Relaxed crystal structures

Ba2Cu2VF12 (P-1), relaxed in r2SCAN+U:
{"group": "P-1", "cell": {"a": 5.328, "b": 7.045, "c": 7.298, "alpha": 65.52, "beta": 69.27, "gamma": 72.14}, "sites": [["Ba", "2i", 0.2247, 0.2882, 0.2881], ["Cu", "2i", 0.4497, 0.7141, 0.3313], ["V", "1a", 0, 0, 0], ["F", "2i", 0.0325, 0.7409, -0.0044], ["F", "2i", 0.0878, 0.8826, 0.2585], ["F", "2i", 0.2307, 0.4557, 0.5607], ["F", "2i", 0.3254, 0.8474, 0.5323], ["F", "2i", 0.369, 1.0002, 0.8625], ["F", "2i", 0.4639, 0.4122, 0.8679]]}

Ra2Cu2VF12 (P-1), relaxed in r2SCAN+U:
{"group": "P-1", "cell": {"a": 5.379, "b": 7.169, "c": 7.439, "alpha": 65.17, "beta": 69.62, "gamma": 71.91}, "sites": [["Ra", "2i", 0.2214, 0.2881, 0.2859], ["Cu", "2i", 0.45, 0.7135, 0.3319], ["V", "1a", 0, 0, 0], ["F", "2i", 0.0422, 0.7431, -0.0035], ["F", "2i", 0.095, 0.8853, 0.2522], ["F", "2i", 0.2363, 0.4561, 0.5574], ["F", "2i", 0.3254, 0.8454, 0.5282], ["F", "2i", 0.3614, 1.0083, 0.8614], ["F", "2i", 0.4588, 0.4095, 0.8644]]}

Ba2Ag2VF12 (P-1), relaxed in r2SCAN+U:
{"group": "P-1", "cell": {"a": 5.501, "b": 7.631, "c": 7.395, "alpha": 64.35, "beta": 67.85, "gamma": 69.7}, "sites": [["Ba", "2i", 0.2416, 0.2907, 0.2989], ["Ag", "2i", 0.4638, 0.7217, 0.3027], ["V", "1a", 0, 0, 0], ["F", "2i", -0.0126, 0.7775, -0.0202], ["F", "2i", 0.0431, 0.8594, 0.2693], ["F", "2i", 0.2087, 0.4599, 0.5685], ["F", "2i", 0.3395, 0.8743, 0.507], ["F", "2i", 0.3733, 0.9466, 0.9012], ["F", "2i", 0.4333, 0.4499, 0.876]]}

Ba2Cu2NbF12 (P-1), relaxed in r2SCAN+U:
{"group": "P-1", "cell": {"a": 5.48, "b": 7.134, "c": 7.318, "alpha": 65.56, "beta": 69.2, "gamma": 71.36}, "sites": [["Ba", "2i", 0.231, 0.2947, 0.2887], ["Cu", "2i", 0.4467, 0.7096, 0.3398], ["Nb", "1a", 0, 0, 0], ["F", "2i", 0.0225, 0.7294, -0.0087], ["F", "2i", 0.0864, 0.8749, 0.2733], ["F", "2i", 0.2251, 0.4524, 0.5692], ["F", "2i", 0.3344, 0.847, 0.5377], ["F", "2i", 0.3814, 0.9963, 0.8624], ["F", "2i", 0.4844, 0.4066, 0.8666]]}

Sr2Cu2VF12 (P-1), relaxed in r2SCAN+U:
{"group": "P-1", "cell": {"a": 5.159, "b": 7.108, "c": 7.018, "alpha": 66.36, "beta": 67.95, "gamma": 71.09}, "sites": [["Sr", "2i", 0.2474, 0.2949, 0.2934], ["Cu", "2i", 0.4536, 0.7135, 0.3257], ["V", "1a", 0, 0, 0], ["F", "2i", 0.0056, 0.7588, -0.0267], ["F", "2i", 0.0691, 0.8607, 0.2743], ["F", "2i", 0.2152, 0.4602, 0.5748], ["F", "2i", 0.3396, 0.8453, 0.5365], ["F", "2i", 0.3919, 0.977, 0.8665], ["F", "2i", 0.4701, 0.4211, 0.8743]]}
